Relaxed surfaces of OsMo2Nb3Te8 (P1)

Miller indices refer to the conventional cell with roughly a = 7.1 Å, b = 7.1 Å, c = 7.1 Å, alpha = 92.2°, beta = 92.2°, gamma = 92.2°. A slab's termination, or an adsorbate's site, needn't be the most stable one. Unless it was free, the lattice is the bulk crystal's, which may come from another functional.

A (100) slab (8 Mo, 12 Nb, 4 Os and 32 Te atoms), relaxed in RPBE with the first 20 atoms held:
56
Lattice="10.278 0 0 0.056 10.7144 0 0 0 27.6905" pbc="T T F"
Te 0.488 2.072 11.046
Te 5.655 7.43 11.046
Te 7.448 3.939 11.759
Te 2.337 9.296 11.759
Nb 10.086 4.652 12.079
Nb 4.975 10.009 12.079
Te 2.546 5.343 12.285
Te 7.713 10.7 12.285
Te 4.192 1.884 12.978
Te 9.359 7.241 12.978
Te 0.104 3.508 14.713
Te 5.271 8.865 14.713
Te 6.96 5.264 15.454
Te 1.849 10.621 15.454
Mo 4.415 0.686 15.671
Mo 9.582 6.043 15.671
Te 7.231 1.401 15.765
Te 2.12 6.758 15.765
Te 3.712 3.251 16.679
Te 8.879 8.608 16.679
Te 0.466 3.645 7.318
Te 5.633 9.003 7.318
Te 7.496 5.352 8.071
Te 2.385 10.709 8.071
Te 7.698 1.429 8.438
Te 2.587 6.786 8.438
Mo 4.942 0.711 8.461
Mo 10.109 6.068 8.461
Te 4.206 3.27 9.25
Te 9.373 8.627 9.25
Os 9.142 3.791 9.55
Os 4.031 9.148 9.55
Nb 1.58 4.322 9.772
Nb 6.747 9.679 9.772
Mo 3.243 0.899 10.485
Mo 8.41 6.256 10.485
Nb 5.993 1.723 10.741
Nb 0.882 7.08 10.741
Os 8.683 3.763 16.905
Os 3.572 9.121 16.905
Nb 1.119 4.385 17.143
Nb 6.286 9.742 17.143
Mo 2.766 0.896 17.785
Mo 7.933 6.253 17.785
Nb 5.574 1.729 18.002
Nb 0.463 7.086 18.002
Te 0.026 2.097 18.47
Te 5.193 7.455 18.47
Te 7.02 3.914 19.124
Te 1.909 9.271 19.124
Nb 9.665 4.731 19.357
Nb 4.554 10.088 19.357
Te 2.077 5.333 19.653
Te 7.244 10.69 19.653
Te 3.644 1.831 20.273
Te 8.811 7.188 20.273

A (100) slab (8 Mo, 12 Nb, 4 Os and 32 Te atoms), relaxed in RPBE with the first 28 atoms held:
56
Lattice="10.278 0 0 0.056 10.7144 0 0 0 27.6905" pbc="T T F"
Te 3.644 1.831 6.167
Te 8.811 7.188 6.167
Te 2.077 5.333 6.788
Te 7.244 10.69 6.788
Nb 9.665 4.731 7.083
Nb 4.554 10.088 7.083
Te 7.02 3.914 7.316
Te 1.909 9.271 7.316
Te 0.026 2.097 7.971
Te 5.193 7.455 7.971
Nb 5.574 1.729 8.438
Nb 0.463 7.086 8.438
Mo 2.766 0.896 8.656
Mo 7.933 6.253 8.656
Nb 1.119 4.385 9.298
Nb 6.286 9.742 9.298
Os 8.683 3.763 9.535
Os 3.572 9.121 9.535
Te 3.712 3.251 9.761
Te 8.879 8.608 9.761
Te 7.231 1.401 10.675
Te 2.12 6.758 10.675
Mo 4.415 0.686 10.77
Mo 9.582 6.043 10.77
Te 6.96 5.264 10.987
Te 1.849 10.621 10.987
Te 0.104 3.508 11.728
Te 5.271 8.865 11.728
Te 4.235 1.886 13.457
Te 9.402 7.244 13.457
Nb 10.088 4.632 14.349
Te 2.565 5.332 14.267
Nb 4.977 9.989 14.349
Te 7.732 10.689 14.267
Te 7.471 3.928 14.73
Te 2.36 9.285 14.73
Te 0.521 2.051 15.39
Te 5.688 7.409 15.39
Nb 5.962 1.73 15.723
Nb 0.851 7.088 15.723
Mo 3.277 0.891 15.977
Mo 8.444 6.248 15.977
Nb 1.593 4.286 16.705
Nb 6.76 9.643 16.705
Os 9.166 3.769 16.909
Os 4.055 9.127 16.909
Te 4.22 3.245 17.294
Te 9.387 8.602 17.294
Mo 4.977 0.682 18.006
Te 7.719 1.407 18.019
Mo 10.144 6.039 18.006
Te 2.608 6.765 18.019
Te 7.531 5.333 18.395
Te 2.42 10.69 18.395
Te 0.473 3.604 19.15
Te 5.64 8.961 19.15

A (100) slab with H added as an adsorbate (1 H, 8 Mo, 12 Nb, 4 Os and 32 Te atoms), relaxed in RPBE with the first 28 atoms held:
57
Lattice="10.278 0 0 0.056 10.7144 0 0 0 27.6905" pbc="T T F"
Te 3.644 1.831 6.167
Te 8.811 7.188 6.167
Te 2.077 5.333 6.788
Te 7.244 10.69 6.788
Nb 9.665 4.731 7.083
Nb 4.554 10.088 7.083
Te 7.02 3.914 7.316
Te 1.909 9.271 7.316
Te 0.026 2.097 7.971
Te 5.193 7.455 7.971
Nb 5.574 1.729 8.438
Nb 0.463 7.086 8.438
Mo 2.766 0.896 8.656
Mo 7.933 6.253 8.656
Nb 1.119 4.385 9.298
Nb 6.286 9.742 9.298
Os 8.683 3.763 9.535
Os 3.572 9.121 9.535
Te 3.712 3.251 9.761
Te 8.879 8.608 9.761
Te 7.231 1.401 10.675
Te 2.12 6.758 10.675
Mo 4.415 0.686 10.77
Mo 9.582 6.043 10.77
Te 6.96 5.264 10.987
Te 1.849 10.621 10.987
Te 0.104 3.508 11.728
Te 5.271 8.865 11.728
Te 4.192 1.867 13.474
Te 9.295 7.232 13.456
Te 2.524 5.342 14.234
Nb 10.081 4.623 14.34
Te 7.684 10.655 14.276
Nb 4.935 9.998 14.396
Te 7.383 4.039 14.614
Te 2.298 9.225 14.684
Te 0.384 2.003 15.323
Te 5.616 7.37 15.349
Nb 0.736 7.03 15.717
Nb 6.147 1.812 15.769
Mo 3.136 0.853 15.902
Mo 8.354 6.272 15.988
Nb 1.503 4.222 16.627
Nb 6.748 9.508 16.681
Os 9.025 3.696 16.849
Os 3.992 9.085 16.855
Te 4.15 3.244 17.037
Te 9.337 8.53 17.42
Mo 4.862 0.702 17.891
Te 7.684 1.373 18.012
Mo 10.071 5.939 18
Te 2.517 6.686 18.016
Te 2.308 10.635 18.288
Te 7.443 5.281 18.377
Te 0.372 3.468 19.052
Te 5.56 9.018 19.122
H 4.8 1.442 19.458

A (100) slab with S added as an adsorbate (8 Mo, 12 Nb, 4 Os, 1 S and 32 Te atoms), relaxed in RPBE with the first 28 atoms held:
57
Lattice="10.278 0 0 0.056 10.7144 0 0 0 27.6905" pbc="T T F"
Te 0.466 3.645 6.068
Te 5.633 9.003 6.068
Te 7.496 5.352 6.821
Te 2.385 10.709 6.821
Mo 4.942 0.711 7.211
Te 7.698 1.429 7.188
Mo 10.109 6.068 7.211
Te 2.587 6.786 7.188
Te 4.206 3.27 8
Te 9.373 8.627 8
Os 9.142 3.791 8.3
Os 4.031 9.148 8.3
Nb 1.58 4.322 8.522
Nb 6.747 9.679 8.522
Mo 3.243 0.899 9.235
Mo 8.41 6.256 9.235
Nb 5.993 1.723 9.491
Nb 0.882 7.08 9.491
Te 0.488 2.072 9.796
Te 5.655 7.43 9.796
Te 7.448 3.939 10.509
Te 2.337 9.296 10.509
Nb 10.086 4.652 10.829
Nb 4.975 10.009 10.829
Te 2.546 5.343 11.035
Te 7.713 10.7 11.035
Te 4.192 1.884 11.728
Te 9.359 7.241 11.728
Te 0.031 3.572 13.514
Te 5.199 8.872 13.499
Te 6.936 5.337 14.194
Te 1.799 10.702 14.178
Mo 4.381 0.735 14.389
Mo 9.544 6.148 14.486
Te 7.189 1.475 14.586
Te 1.971 6.916 14.671
Te 3.68 3.337 15.261
Te 8.897 8.699 15.378
Os 8.643 3.876 15.692
Os 3.5 9.221 15.662
Nb 1.07 4.49 15.893
Nb 6.242 9.816 15.892
Mo 2.729 1.015 16.503
Mo 7.835 6.348 16.536
Nb 5.428 1.832 16.768
Nb 0.289 7.197 17.077
Te 10.246 2.188 17.222
Te 5.084 7.522 17.193
Te 6.966 4.005 17.886
Te 1.863 9.446 17.878
Nb 4.529 10.183 18.087
Nb 9.636 4.775 18.208
Te 2.371 5.236 18.213
Te 7.153 0.038 18.419
Te 3.604 1.947 19.018
Te 8.271 7.464 18.985
S 0.434 6.519 19.473

A (100) slab with S added as an adsorbate (8 Mo, 12 Nb, 4 Os, 1 S and 32 Te atoms), relaxed in RPBE with the first 28 atoms held:
57
Lattice="10.278 0 0 0.056 10.7144 0 0 0 27.6905" pbc="T T F"
Te 0.466 3.645 6.068
Te 5.633 9.003 6.068
Te 7.496 5.352 6.821
Te 2.385 10.709 6.821
Mo 4.942 0.711 7.211
Te 7.698 1.429 7.188
Mo 10.109 6.068 7.211
Te 2.587 6.786 7.188
Te 4.206 3.27 8
Te 9.373 8.627 8
Os 9.142 3.791 8.3
Os 4.031 9.148 8.3
Nb 1.58 4.322 8.522
Nb 6.747 9.679 8.522
Mo 3.243 0.899 9.235
Mo 8.41 6.256 9.235
Nb 5.993 1.723 9.491
Nb 0.882 7.08 9.491
Te 0.488 2.072 9.796
Te 5.655 7.43 9.796
Te 7.448 3.939 10.509
Te 2.337 9.296 10.509
Nb 10.086 4.652 10.829
Nb 4.975 10.009 10.829
Te 2.546 5.343 11.035
Te 7.713 10.7 11.035
Te 4.192 1.884 11.728
Te 9.359 7.241 11.728
Te 0.062 3.401 13.458
Te 5.228 8.831 13.46
Te 6.965 5.203 14.113
Te 1.814 10.59 14.217
Mo 9.57 5.964 14.332
Mo 4.375 0.665 14.416
Te 7.188 1.366 14.558
Te 2.044 6.783 14.556
Te 3.641 3.22 15.41
Te 8.905 8.574 15.384
Os 3.548 9.093 15.649
Os 8.657 3.752 15.654
Nb 1.002 4.477 15.873
Nb 6.269 9.703 15.868
Mo 7.965 6.187 16.468
Mo 2.754 0.848 16.563
Nb 5.486 1.672 16.792
Nb 0.35 6.994 16.886
Te 10.252 2.084 17.162
Te 5.171 7.38 17.152
Te 6.968 3.926 17.809
Te 1.875 9.231 17.855
Nb 4.537 10.005 18.09
Te 7.235 10.628 18.382
Te 1.946 5.257 18.452
Nb 9.591 4.342 18.756
Te 8.722 7.043 18.994
Te 3.651 1.743 19.07
S 9.564 3.607 20.798

A (100) slab (8 Mo, 12 Nb, 4 Os and 32 Te atoms), relaxed in RPBE with the first 28 atoms held:
56
Lattice="10.278 0 0 0.056 10.7144 0 0 0 27.6905" pbc="T T F"
Te 0.466 3.645 6.068
Te 5.633 9.003 6.068
Te 7.496 5.352 6.821
Te 2.385 10.709 6.821
Mo 4.942 0.711 7.211
Te 7.698 1.429 7.188
Mo 10.109 6.068 7.211
Te 2.587 6.786 7.188
Te 4.206 3.27 8
Te 9.373 8.627 8
Os 9.142 3.791 8.3
Os 4.031 9.148 8.3
Nb 1.58 4.322 8.522
Nb 6.747 9.679 8.522
Mo 3.243 0.899 9.235
Mo 8.41 6.256 9.235
Nb 5.993 1.723 9.491
Nb 0.882 7.08 9.491
Te 0.488 2.072 9.796
Te 5.655 7.43 9.796
Te 7.448 3.939 10.509
Te 2.337 9.296 10.509
Nb 10.086 4.652 10.829
Nb 4.975 10.009 10.829
Te 2.546 5.343 11.035
Te 7.713 10.7 11.035
Te 4.192 1.884 11.728
Te 9.359 7.241 11.728
Te 0.049 3.529 13.497
Te 5.231 8.909 13.491
Te 6.919 5.298 14.201
Te 1.805 10.657 14.206
Mo 4.368 0.746 14.408
Mo 9.54 6.083 14.409
Te 7.215 1.456 14.526
Te 2.084 6.826 14.574
Te 3.673 3.326 15.348
Te 8.839 8.67 15.332
Os 8.63 3.818 15.675
Os 3.538 9.194 15.671
Nb 1.071 4.443 15.902
Nb 6.255 9.807 15.901
Mo 2.732 0.979 16.517
Mo 7.894 6.33 16.522
Nb 5.536 1.831 16.717
Nb 0.359 7.165 16.774
Te 10.264 2.169 17.245
Te 5.165 7.536 17.24
Te 6.971 3.999 17.887
Te 1.865 9.346 17.872
Nb 9.63 4.816 18.114
Nb 4.503 10.176 18.101
Te 7.142 0.064 18.392
Te 2.036 5.399 18.407
Te 3.62 1.937 18.989
Te 8.751 7.287 19.014
